Relaxed point defects in TiSn4O10 (P-421m)

Each is one defect in a periodic cell, named by the atoms that it adds and removes. Nearby atoms may have rearranged, and its site needn't be the most stable one. Unless it was free, the lattice is the bulk crystal's, which may come from another functional.

One interstitial Sn atom (O80Sn33Ti8, charge +2), loosely relaxed in r2SCAN:
121
Lattice="9.4508 0 0 0 9.4508 0 0 0 15.7915" pbc="T T T"
O 3.426 1.061 0.357
O 1.31 8.408 0.379
Ti 4.923 2.435 0.594
Ti 9.216 7.092 0.605
O 8.007 0.958 0.689
Ti 9.36 2.393 0.679
O 1.419 3.799 0.699
O 6.173 3.808 0.693
O 3.292 5.709 0.742
O 8.034 5.657 0.683
Ti 4.875 7.065 0.673
O 6.203 8.505 0.678
Sn 2.692 1.204 2.232
O 5.717 6.138 2.243
O 8.582 7.985 2.244
Sn 2.11 8.113 2.211
Sn 7.084 0.018 2.284
O 5.582 1.469 2.251
O 0.76 1.625 2.25
O 3.672 3.06 2.274
O 8.504 3.303 2.253
Sn 2.362 4.703 2.277
Sn 7.117 4.725 2.276
O 1.04 6.36 2.287
O 4.073 7.879 2.268
O 3.307 5.648 3.849
O 7.977 0.946 3.885
Sn 9.374 2.428 3.924
O 1.436 3.831 3.88
O 6.201 3.861 3.895
O 8.003 5.605 3.902
Sn 4.865 7.01 3.924
O 6.248 8.51 3.9
Sn 4.873 2.407 3.986
Sn 9.317 7.072 3.991
O 3.387 1.049 4.12
O 1.364 8.422 4.083
Sn 7.109 0.019 5.535
O 0.911 1.446 5.463
O 8.53 3.292 5.537
O 3.891 3.376 5.513
Sn 2.383 4.749 5.505
O 0.872 6.115 5.515
O 5.684 6.154 5.547
O 3.845 7.995 5.453
Sn 2.379 9.444 5.541
O 5.733 1.498 5.564
Sn 7.11 4.722 5.562
O 8.482 7.987 5.573
O 3.297 0.939 7.112
O 8.053 0.917 7.117
Sn 0.045 2.356 7.117
Sn 4.726 2.394 7.134
O 1.49 3.795 7.098
O 6.186 3.816 7.135
O 3.27 5.69 7.102
O 8.032 5.653 7.126
Sn 0.034 7.083 7.139
Sn 4.724 7.122 7.117
O 1.469 8.53 7.124
O 6.16 8.566 7.114
Sn 2.387 0.019 8.715
Sn 7.106 0.019 8.712
O 0.945 1.454 8.719
O 5.663 1.461 8.71
O 3.824 3.308 8.722
O 8.559 3.298 8.7
Sn 2.382 4.742 8.712
Sn 7.111 4.743 8.717
O 0.931 6.17 8.727
O 5.657 6.184 8.701
O 3.821 8.028 8.718
O 8.541 8.019 8.708
O 3.308 0.944 10.304
O 8.021 0.942 10.316
Sn 0.012 2.39 10.302
Sn 4.756 2.377 10.301
O 1.462 3.822 10.315
O 6.192 3.82 10.311
O 3.3 5.665 10.315
O 8.019 5.669 10.312
Sn 0.004 7.116 10.3
Sn 4.753 7.096 10.302
O 1.454 8.546 10.302
O 6.188 8.547 10.315
Sn 2.38 0.02 11.871
Sn 7.099 0.022 11.902
O 0.931 1.462 11.899
O 5.663 1.474 11.923
O 3.826 3.325 11.889
O 8.547 3.304 11.925
Sn 2.377 4.748 11.905
Sn 7.104 4.745 11.889
O 0.922 6.165 11.889
O 5.658 6.182 11.929
O 3.823 8.024 11.896
O 8.531 8.015 11.916
O 3.266 0.924 13.487
O 8.032 0.904 13.546
Sn 0.044 2.376 13.49
Sn 4.681 2.397 13.47
O 6.191 3.833 13.526
O 8.011 5.642 13.533
Sn 0.054 7.095 13.463
Sn 4.707 7.117 13.492
O 1.482 8.556 13.479
O 6.166 8.586 13.546
O 1.503 3.822 13.556
O 3.243 5.674 13.554
Ti 7.107 4.726 14.934
Ti 2.371 0.008 14.983
Ti 7.089 0.038 14.985
O 5.754 1.483 15.022
O 8.437 8.005 15.01
O 0.919 1.446 15.123
O 8.484 3.336 15.057
O 3.869 3.405 15.096
Ti 2.343 4.784 15.051
O 0.878 6.097 15.08
O 5.708 6.126 15.053
O 3.824 8.017 15.136

O in place of one Ti atom (O81Sn32Ti7, charge -2), loosely relaxed in r2SCAN:
120
Lattice="9.4508 0 0 0 9.4508 0 0 0 15.7915" pbc="T T T"
O 7.983 0.782 0.667
O 3.316 0.949 0.702
Ti 4.688 2.349 0.719
O 1.712 3.819 0.672
O 6.015 3.881 0.672
O 3.371 5.733 0.705
O 7.953 5.726 0.686
Ti 0.031 7.126 0.714
Ti 4.624 7.218 0.719
O 1.421 8.491 0.701
O 6.107 8.466 0.714
O 9.074 3.323 0.775
O 8.236 3.129 2.076
O 5.634 1.449 2.233
O 0.914 6.166 2.232
Sn 2.326 0.038 2.289
O 0.956 1.416 2.345
O 3.857 3.274 2.295
Sn 2.431 4.765 2.272
Sn 6.989 4.794 2.254
O 5.588 6.226 2.292
O 3.787 8.028 2.278
O 8.547 7.965 2.278
Sn 7.088 9.43 2.263
Sn 0.028 2.324 3.776
O 1.401 3.855 3.849
O 3.347 0.865 3.921
O 7.977 0.931 3.882
Sn 4.755 2.329 3.865
O 6.186 3.791 3.884
O 8.027 5.604 3.862
O 3.283 5.656 3.918
Sn 0.024 7.054 3.856
Sn 4.714 7.116 3.886
O 1.486 8.467 3.918
O 6.164 8.544 3.898
O 8.558 3.25 5.44
O 0.934 1.436 5.477
O 5.671 1.445 5.503
O 3.807 3.259 5.478
Sn 2.349 4.692 5.478
Sn 7.117 4.698 5.472
O 0.912 6.141 5.497
O 5.673 6.159 5.481
O 3.82 7.994 5.52
O 8.539 7.982 5.478
Sn 2.369 9.439 5.49
Sn 7.108 9.442 5.485
O 3.291 0.904 7.103
O 8.024 0.896 7.098
Sn 0.014 2.339 7.071
Sn 4.732 2.353 7.084
O 1.449 3.79 7.099
O 6.191 3.79 7.088
O 3.289 5.613 7.088
O 8.028 5.61 7.092
Sn 0.007 7.075 7.085
Sn 4.748 7.056 7.086
O 1.449 8.522 7.101
O 6.187 8.519 7.097
O 0.928 1.433 8.698
O 5.657 1.438 8.693
O 8.55 3.249 8.701
O 3.822 3.27 8.691
Sn 2.368 4.708 8.704
Sn 7.111 4.694 8.703
O 5.665 6.142 8.688
O 0.928 6.157 8.694
O 3.819 7.979 8.687
O 8.536 7.982 8.692
Sn 2.374 9.435 8.705
Sn 7.101 9.44 8.707
O 3.28 0.915 10.299
O 8.022 0.893 10.313
Sn 0.018 2.338 10.336
Sn 4.733 2.352 10.302
O 1.458 3.79 10.311
O 6.186 3.794 10.307
O 3.294 5.616 10.296
O 8.022 5.618 10.303
Sn 0.009 7.073 10.305
Sn 4.744 7.06 10.292
O 1.439 8.532 10.299
O 6.185 8.515 10.294
O 3.8 8.005 11.84
Sn 2.351 0.001 11.93
O 0.916 1.449 11.943
O 5.681 1.446 11.879
O 3.819 3.258 11.907
Sn 2.38 4.707 11.938
Sn 7.104 4.713 11.938
O 0.917 6.133 11.886
O 5.658 6.159 11.892
O 8.55 7.985 11.906
Sn 7.096 9.42 11.936
O 8.546 3.265 11.952
O 3.346 0.848 13.501
O 7.971 0.926 13.541
Sn 4.769 2.322 13.508
O 6.217 3.799 13.547
O 8.003 5.61 13.55
O 3.292 5.65 13.494
Sn 0.03 7.048 13.516
Sn 4.692 7.134 13.477
O 1.503 8.468 13.508
O 6.162 8.536 13.501
Sn 9.43 2.37 13.625
O 1.416 3.85 13.557
O 1.041 1.334 14.917
Ti 2.278 0.097 15.05
O 3.816 3.281 15.032
Ti 7.148 0.032 15.11
O 5.675 1.429 15.126
Ti 2.38 4.684 15.085
Ti 6.932 4.87 15.093
O 0.934 6.126 15.126
O 5.631 6.203 15.052
O 3.78 8.044 15.077
O 8.532 8 15.065
O 8.326 3.289 15.28

O in place of one Ti atom (O81Sn32Ti7, charge -4), loosely relaxed in r2SCAN:
120
Lattice="9.4508 0 0 0 9.4508 0 0 0 15.7915" pbc="T T T"
O 7.978 0.841 0.676
O 3.351 0.931 0.701
Ti 4.704 2.377 0.727
O 1.592 3.82 0.724
O 6.087 3.822 0.706
O 3.342 5.701 0.716
Ti 4.728 7.122 0.697
O 1.439 8.494 0.699
O 6.136 8.493 0.732
O 7.907 5.916 0.805
Ti 9.376 7.104 0.75
Sn 2.362 0.001 2.292
Sn 7.104 0.021 2.281
O 5.645 1.469 2.269
O 3.843 3.267 2.287
Sn 7.07 4.749 2.297
Sn 2.398 4.756 2.294
O 0.906 6.182 2.27
O 5.597 6.176 2.293
O 3.821 8.008 2.279
O 8.604 8.054 2.315
O 0.996 1.37 2.408
O 8.423 3.372 2.459
Sn 0.014 2.371 3.755
O 3.38 0.859 3.938
O 7.995 0.914 3.921
Sn 4.75 2.353 3.879
O 1.479 3.83 3.909
O 3.292 5.659 3.937
O 7.949 5.747 3.948
Sn 0.027 7.077 3.884
Sn 4.734 7.101 3.876
O 1.529 8.438 3.949
O 6.18 8.534 3.909
O 6.078 3.878 3.953
Sn 2.375 0.004 5.492
O 0.936 1.442 5.489
O 5.68 1.45 5.52
O 3.794 3.24 5.52
O 8.551 3.277 5.503
Sn 2.371 4.701 5.502
Sn 7.112 4.714 5.49
O 0.914 6.133 5.524
O 5.657 6.172 5.518
O 3.827 8.002 5.528
O 8.573 8.018 5.522
Sn 7.113 9.442 5.492
O 3.302 0.895 7.122
O 8.026 0.897 7.114
Sn 0.016 2.343 7.06
Sn 4.741 2.346 7.097
O 1.457 3.79 7.122
O 6.173 3.803 7.11
O 3.294 5.615 7.118
O 8.014 5.635 7.12
Sn 0.015 7.072 7.1
Sn 4.742 7.068 7.093
O 1.462 8.516 7.113
O 6.191 8.522 7.11
O 0.932 1.425 8.69
O 5.667 1.433 8.7
O 8.54 3.248 8.686
O 3.816 3.25 8.706
Sn 2.371 4.695 8.719
Sn 7.103 4.698 8.707
O 0.934 6.15 8.704
O 5.661 6.148 8.697
O 3.816 7.972 8.697
O 8.548 7.98 8.708
Sn 2.374 9.424 8.712
Sn 7.111 9.434 8.709
O 3.313 0.87 10.294
O 8.02 0.876 10.308
Sn 0.004 2.335 10.295
Sn 4.738 2.332 10.311
O 1.444 3.792 10.311
O 6.172 3.789 10.295
O 3.293 5.606 10.305
O 8.026 5.601 10.298
Sn 0.014 7.055 10.315
Sn 4.739 7.052 10.301
O 1.46 8.5 10.3
O 6.169 8.517 10.282
O 0.961 1.41 11.852
O 5.689 1.453 11.89
O 3.767 3.215 11.88
O 8.54 3.229 11.884
Sn 7.098 4.687 11.934
O 0.921 6.127 11.893
O 5.681 6.167 11.866
O 3.82 7.962 11.868
O 8.543 7.966 11.888
Sn 2.396 9.407 11.937
Sn 7.069 9.388 11.936
Sn 2.379 4.704 11.956
O 3.358 0.837 13.488
O 8.032 0.819 13.481
Sn 0.065 2.269 13.503
Sn 4.728 2.34 13.516
O 1.417 3.82 13.542
O 6.024 3.914 13.467
O 3.288 5.619 13.511
O 7.994 5.624 13.501
Sn 0.02 7.052 13.527
Sn 4.734 7.053 13.519
O 1.508 8.452 13.494
O 6.153 8.51 13.508
O 8.072 3.015 14.72
O 1.073 1.304 14.887
Ti 2.299 0.04 15.096
Ti 7.162 0.075 15.115
O 5.682 1.442 15.092
O 3.78 3.266 15.083
Ti 7.082 4.705 15.076
O 0.921 6.141 15.13
O 5.684 6.169 15.107
O 3.805 8.005 15.091
O 8.538 8.03 15.061
Ti 2.284 4.675 15.153
O 8.689 3.97 15.636

O in place of one Ti atom (O81Sn32Ti7, charge -1, atomic moments summing to 0.9 μB), loosely relaxed in r2SCAN:
120
Lattice="9.4508 0 0 0 9.4508 0 0 0 15.7915" pbc="T T T"
O 7.929 0.776 0.668
O 3.304 0.952 0.704
Ti 4.672 2.326 0.72
O 8.986 2.845 0.746
O 1.586 3.889 0.671
O 6.06 3.864 0.682
O 3.352 5.735 0.708
O 7.956 5.742 0.682
Ti 0.043 7.146 0.721
Ti 4.567 7.25 0.734
O 1.41 8.512 0.704
O 6.076 8.465 0.71
O 8.466 3.324 1.952
O 5.63 1.452 2.231
Sn 6.95 4.863 2.238
O 0.913 6.187 2.232
Sn 2.308 0.057 2.297
O 0.93 1.435 2.344
O 3.844 3.279 2.282
Sn 2.408 4.756 2.275
O 5.552 6.264 2.281
O 3.761 8.05 2.289
O 8.533 7.969 2.28
Sn 7.059 9.407 2.275
O 6.23 3.773 3.836
O 8.037 5.585 3.836
O 3.329 0.885 3.925
O 7.973 0.951 3.866
Sn 0.083 2.279 3.854
Sn 4.753 2.339 3.862
O 1.408 3.843 3.864
O 3.27 5.659 3.91
Sn 0.023 7.061 3.862
Sn 4.696 7.117 3.895
O 1.477 8.485 3.925
O 6.153 8.545 3.909
O 8.571 3.24 5.437
Sn 7.11 0.001 5.489
O 0.949 1.416 5.516
O 5.673 1.453 5.492
O 3.829 3.277 5.474
Sn 2.359 4.701 5.487
Sn 7.123 4.689 5.463
O 0.909 6.14 5.492
O 5.671 6.143 5.467
O 3.826 7.987 5.523
O 8.535 7.983 5.474
Sn 2.387 9.425 5.506
O 3.303 0.902 7.105
O 8.026 0.901 7.099
Sn 0.021 2.339 7.09
Sn 4.743 2.351 7.087
O 1.457 3.788 7.099
O 6.2 3.787 7.08
O 3.295 5.619 7.091
O 8.026 5.609 7.081
Sn 4.762 7.049 7.09
Sn 0.009 7.069 7.087
O 1.457 8.511 7.105
O 6.191 8.518 7.092
O 0.937 1.426 8.7
O 5.668 1.438 8.693
O 3.83 3.27 8.692
O 8.556 3.254 8.699
Sn 2.377 4.707 8.707
Sn 7.117 4.694 8.701
O 0.925 6.146 8.693
O 5.676 6.137 8.687
O 3.834 7.976 8.686
O 8.538 7.978 8.692
Sn 2.387 9.424 8.705
Sn 7.103 9.433 8.707
O 3.294 0.909 10.296
O 8.021 0.899 10.313
Sn 0.021 2.339 10.316
Sn 4.743 2.349 10.303
O 1.46 3.791 10.314
O 6.195 3.79 10.31
O 3.298 5.621 10.298
O 8.023 5.614 10.311
Sn 0.011 7.068 10.303
Sn 4.759 7.052 10.288
O 1.45 8.518 10.296
O 6.188 8.514 10.299
O 3.81 7.998 11.838
O 0.935 1.426 11.901
O 5.678 1.449 11.894
O 3.827 3.268 11.909
O 8.555 3.256 11.948
Sn 2.384 4.715 11.934
Sn 7.109 4.703 11.941
O 0.914 6.135 11.894
O 5.661 6.15 11.903
O 8.543 7.984 11.909
Sn 2.376 9.434 11.913
Sn 7.096 9.427 11.934
O 3.318 0.874 13.5
Sn 0.043 2.318 13.539
Sn 4.757 2.337 13.513
O 3.278 5.656 13.5
Sn 0.025 7.056 13.513
Sn 4.681 7.132 13.469
O 1.487 8.496 13.502
O 6.154 8.536 13.498
O 7.977 0.945 13.552
O 1.414 3.838 13.553
O 6.227 3.8 13.575
O 8.013 5.586 13.574
O 1.015 1.349 14.945
Ti 2.26 0.108 15.036
Ti 7.127 0.004 15.097
O 5.658 1.432 15.121
O 3.799 3.296 15.06
Ti 2.361 4.69 15.096
Ti 6.891 4.924 15.09
O 0.934 6.158 15.12
O 5.612 6.207 15.058
O 8.515 8.011 15.063
O 3.762 8.051 15.066
O 8.457 3.34 15.392

O in place of one Ti atom (O81Sn32Ti7, charge -3, atomic moments summing to 0.9 μB), loosely relaxed in r2SCAN:
120
Lattice="9.4508 0 0 0 9.4508 0 0 0 15.7915" pbc="T T T"
O 7.96 0.846 0.649
O 3.337 0.926 0.7
Ti 4.653 2.325 0.73
O 1.617 3.829 0.706
O 6.099 3.837 0.699
O 3.349 5.721 0.722
Ti 4.674 7.176 0.733
O 1.441 8.481 0.695
O 6.126 8.483 0.734
O 7.891 5.911 0.779
Ti 9.384 7.102 0.752
Sn 2.323 0.023 2.295
Sn 7.109 0.027 2.278
O 5.639 1.468 2.255
O 3.851 3.277 2.282
Sn 2.401 4.761 2.298
Sn 7.05 4.785 2.319
O 0.897 6.178 2.264
O 5.585 6.191 2.3
O 3.806 8.031 2.278
O 8.596 8.05 2.307
O 0.958 1.393 2.373
O 8.442 3.408 2.362
Sn 0 2.398 3.734
O 3.362 0.877 3.923
O 7.981 0.946 3.907
Sn 4.752 2.353 3.878
O 1.473 3.838 3.901
O 6.113 3.855 3.949
O 3.287 5.675 3.932
Sn 0.029 7.082 3.885
Sn 4.729 7.119 3.889
O 1.519 8.451 3.942
O 6.181 8.543 3.902
O 7.961 5.738 3.95
Sn 2.372 0.019 5.486
Sn 7.118 0 5.486
O 0.928 1.449 5.47
O 5.673 1.446 5.515
O 3.81 3.255 5.513
O 8.558 3.284 5.481
Sn 2.376 4.706 5.499
Sn 7.114 4.72 5.503
O 0.915 6.137 5.519
O 5.655 6.171 5.514
O 3.829 8.016 5.528
O 8.572 8.02 5.516
O 3.3 0.904 7.115
O 8.025 0.905 7.108
Sn 0.025 2.342 7.051
Sn 4.746 2.348 7.098
O 1.464 3.79 7.116
O 6.184 3.8 7.113
O 3.294 5.622 7.115
O 8.019 5.635 7.124
Sn 0.021 7.074 7.1
Sn 4.747 7.07 7.096
O 1.467 8.519 7.104
O 6.196 8.522 7.104
O 0.934 1.422 8.684
O 5.672 1.433 8.7
O 8.549 3.248 8.681
O 3.826 3.256 8.708
Sn 2.378 4.696 8.718
Sn 7.111 4.694 8.715
O 0.937 6.148 8.704
O 5.667 6.142 8.697
O 3.825 7.972 8.7
O 8.553 7.98 8.709
Sn 2.38 9.422 8.704
Sn 7.114 9.431 8.705
O 3.316 0.873 10.29
O 8.021 0.877 10.311
Sn 0.007 2.331 10.286
Sn 4.745 2.333 10.311
O 1.446 3.788 10.312
O 6.187 3.784 10.311
O 3.297 5.603 10.31
O 8.034 5.594 10.313
Sn 4.751 7.044 10.301
Sn 0.017 7.052 10.316
O 1.465 8.497 10.297
O 6.178 8.513 10.284
O 0.969 1.392 11.832
O 5.687 1.444 11.893
O 3.78 3.22 11.887
O 8.552 3.216 11.912
O 0.919 6.12 11.898
O 5.692 6.158 11.878
O 3.827 7.959 11.863
O 8.541 7.957 11.898
Sn 2.407 9.398 11.923
Sn 7.074 9.387 11.937
Sn 2.379 4.696 11.956
Sn 7.114 4.686 11.953
O 3.338 0.841 13.489
O 8.025 0.844 13.49
Sn 0.101 2.23 13.48
Sn 4.729 2.329 13.514
O 1.418 3.801 13.55
O 6.055 3.894 13.499
O 3.287 5.622 13.508
Sn 0.017 7.04 13.529
Sn 4.728 7.057 13.505
O 1.501 8.451 13.491
O 6.155 8.506 13.507
O 8.014 5.582 13.558
O 8.125 3.06 14.779
O 1.055 1.294 14.919
Ti 2.272 0.022 15.068
Ti 7.154 0.048 15.108
O 5.681 1.44 15.099
O 3.792 3.269 15.081
Ti 2.318 4.676 15.145
Ti 6.968 4.769 15.124
O 0.903 6.109 15.134
O 5.665 6.156 15.096
O 3.806 8.007 15.085
O 8.542 8.03 15.064
O 8.694 3.8 15.759

O in place of one Sn atom (O81Sn31Ti8, charge -2), loosely relaxed in r2SCAN:
120
Lattice="9.4508 0 0 0 9.4508 0 0 0 15.7915" pbc="T T T"
Ti 0.001 2.381 0.619
O 3.343 0.953 0.706
O 8.031 0.959 0.676
Ti 4.685 2.398 0.726
O 1.442 3.797 0.709
O 6.063 3.847 0.717
O 3.31 5.681 0.709
O 7.985 5.784 0.722
Ti 4.624 7.019 0.699
Ti -0.001 7.124 0.72
O 1.436 8.48 0.705
O 6.172 8.561 0.693
O 0.892 6.193 2.248
Sn 2.363 0.023 2.254
Sn 7.113 0.045 2.282
O 0.909 1.464 2.26
O 5.656 1.484 2.254
O 3.809 3.268 2.27
O 8.544 3.283 2.28
Sn 2.364 4.748 2.261
Sn 7.102 4.736 2.269
O 5.644 6.2 2.261
O 3.826 8.014 2.256
O 8.562 8.041 2.266
Sn 0.024 2.376 3.843
Sn 4.742 7.102 3.848
O 3.305 0.915 3.884
O 8.022 0.93 3.901
Sn 4.744 2.365 3.862
O 1.462 3.829 3.884
O 6.172 3.821 3.892
O 3.29 5.656 3.881
O 8.013 5.658 3.895
Sn 0.008 7.099 3.859
O 1.463 8.529 3.881
O 6.183 8.551 3.879
O 0.939 1.448 5.475
O 5.663 1.451 5.483
O 3.821 3.279 5.484
O 8.55 3.275 5.487
Sn 2.379 4.729 5.479
Sn 7.107 4.715 5.485
O 0.927 6.167 5.478
O 5.662 6.163 5.475
O 3.827 7.991 5.485
O 8.541 7.997 5.487
Sn 2.381 9.444 5.471
Sn 7.102 9.45 5.475
O 3.31 0.894 7.077
O 8.028 0.898 7.08
Sn 0.015 2.353 7.083
Sn 4.735 2.358 7.08
O 1.452 3.805 7.084
O 6.186 3.802 7.101
O 3.293 5.621 7.1
O 8.024 5.615 7.104
Sn 0.01 7.071 7.08
Sn 4.752 7.052 7.078
O 1.459 8.513 7.074
O 6.181 8.519 7.073
O 0.962 1.418 8.646
O 5.674 1.454 8.674
O 8.56 3.231 8.729
O 3.799 3.263 8.687
Sn 2.351 4.703 8.707
Sn 7.122 4.688 8.722
O 0.912 6.142 8.681
O 5.679 6.153 8.702
O 3.828 7.968 8.663
O 8.524 7.959 8.69
Sn 2.389 9.414 8.681
Sn 7.095 9.43 8.669
O 3.348 0.853 10.25
O 8.022 0.866 10.245
Sn 0.091 2.257 10.325
Sn 4.721 2.342 10.288
O 1.407 3.835 10.321
O 6.15 3.816 10.314
O 3.286 5.625 10.297
Sn 0.015 7.06 10.304
Sn 4.713 7.078 10.296
O 1.499 8.451 10.259
O 6.16 8.518 10.262
O 8.052 5.56 10.354
O 1.008 1.376 11.782
O 5.622 1.428 11.876
O 8.264 2.991 11.905
O 3.815 3.271 11.888
Sn 2.378 4.727 11.942
O 0.928 6.178 11.908
O 5.66 6.22 11.909
O 3.836 8.03 11.895
O 8.529 8.002 11.889
Sn 2.363 9.448 11.909
Sn 7.078 9.442 11.85
Sn 7.03 4.73 11.964
O 8.608 2.38 13.18
O 7.886 1.123 13.384
O 3.3 0.88 13.538
Sn 4.72 2.348 13.51
O 1.479 3.902 13.546
O 8.004 5.616 13.523
O 3.305 5.669 13.521
Sn 0.005 7.092 13.514
Sn 4.719 7.134 13.537
O 1.483 8.519 13.539
O 6.241 8.609 13.528
O 6.135 3.844 13.566
Ti 2.265 0.107 15.037
Ti 2.244 4.634 14.968
Ti 7.026 0.003 15.137
O 5.671 1.451 15.107
O 3.765 3.287 15.088
Ti 7.129 4.707 15.096
O 0.908 6.151 15.112
O 5.68 6.207 15.103
O 3.808 8.057 15.125
O 8.523 8.09 15.062
O 0.993 1.378 15.225
O 8.423 3.46 15.375

O in place of one Sn atom (O81Sn31Ti8, charge -4), loosely relaxed in r2SCAN:
120
Lattice="9.4508 0 0 0 9.4508 0 0 0 15.7915" pbc="T T T"
Ti 0.021 2.34 0.59
O 3.41 0.906 0.739
O 8.045 0.96 0.73
Ti 4.735 2.363 0.716
O 1.432 3.811 0.719
O 6.116 3.801 0.711
O 3.344 5.701 0.718
O 8.041 5.672 0.726
Ti 0.028 7.077 0.73
Ti 4.751 7.063 0.68
O 1.465 8.446 0.714
O 6.18 8.525 0.692
Sn 2.401 4.753 2.248
Sn 7.096 9.445 2.244
Sn 2.376 0.003 2.258
O 0.934 1.452 2.271
O 5.664 1.479 2.28
O 3.825 3.272 2.269
O 8.562 3.273 2.27
Sn 7.112 4.707 2.262
O 0.915 6.168 2.294
O 5.667 6.184 2.276
O 3.84 8.012 2.281
O 8.574 8.002 2.272
Sn 0.022 2.372 3.834
Sn 4.744 7.099 3.848
O 3.293 0.929 3.894
O 8.021 0.919 3.88
Sn 4.736 2.372 3.854
O 1.476 3.819 3.882
O 6.174 3.82 3.899
O 3.298 5.656 3.898
O 8.011 5.659 3.896
Sn 0.011 7.095 3.864
O 1.462 8.533 3.898
O 6.191 8.539 3.888
Sn 2.368 0.019 5.477
Sn 7.103 0.02 5.461
O 0.92 1.461 5.489
O 5.645 1.454 5.481
O 3.819 3.295 5.48
O 8.553 3.296 5.479
Sn 2.366 4.734 5.474
Sn 7.102 4.736 5.478
O 0.916 6.176 5.49
O 5.647 6.181 5.486
O 3.822 8.026 5.478
O 8.545 8.021 5.485
O 3.279 0.935 7.083
O 8 0.947 7.064
Sn 0.005 2.387 7.103
Sn 4.728 2.379 7.074
O 1.455 3.823 7.082
O 6.181 3.819 7.079
O 3.267 5.665 7.082
O 7.997 5.67 7.087
Sn 0.002 7.104 7.083
Sn 4.725 7.105 7.077
O 1.458 8.537 7.077
O 6.184 8.548 7.071
Sn 2.344 0.022 8.699
Sn 7.092 0.036 8.67
O 0.894 1.451 8.691
O 5.639 1.472 8.668
O 3.801 3.307 8.658
O 8.542 3.302 8.691
Sn 2.352 4.747 8.699
Sn 7.094 4.732 8.705
O 0.89 6.17 8.681
O 5.616 6.166 8.666
O 3.805 8.021 8.666
O 8.559 8.061 8.668
O 6.155 8.521 10.234
O 3.319 0.903 10.253
O 7.955 0.937 10.263
Sn 4.693 2.398 10.284
O 1.484 3.819 10.279
O 6.11 3.859 10.272
O 3.257 5.666 10.302
O 7.929 5.769 10.253
Sn 4.702 7.088 10.297
Sn 9.44 7.117 10.302
O 1.504 8.462 10.267
Sn 9.448 2.375 10.42
O 0.947 1.372 11.804
O 8.555 3.457 11.773
Sn 7.025 9.443 11.847
Sn 2.342 0.034 11.924
O 5.562 1.439 11.857
O 3.794 3.304 11.893
Sn 2.318 4.729 11.942
Sn 7.115 4.736 11.919
O 0.883 6.193 11.901
O 5.663 6.198 11.883
O 3.838 8.057 11.892
O 8.533 8.057 11.896
O 7.649 1.283 13.31
O 3.313 0.897 13.542
Sn 4.724 2.393 13.509
O 6.154 3.857 13.531
O 3.299 5.675 13.501
O 7.972 5.687 13.549
Sn 4.742 7.095 13.521
Sn 9.437 7.128 13.534
O 6.218 8.541 13.512
O 1.532 3.884 13.581
O 1.52 8.495 13.561
O 8.653 0.474 13.977
Ti 7.148 0.076 14.996
Ti 2.272 4.65 14.997
Ti 2.362 0.056 15.05
O 5.666 1.454 15.102
O 3.786 3.289 15.115
Ti 7.202 4.643 15.051
O 0.938 6.139 15.094
O 5.683 6.164 15.111
O 3.833 8.049 15.11
O 8.462 3.356 15.225
O 8.488 7.931 15.186
O 1.14 1.378 15.323
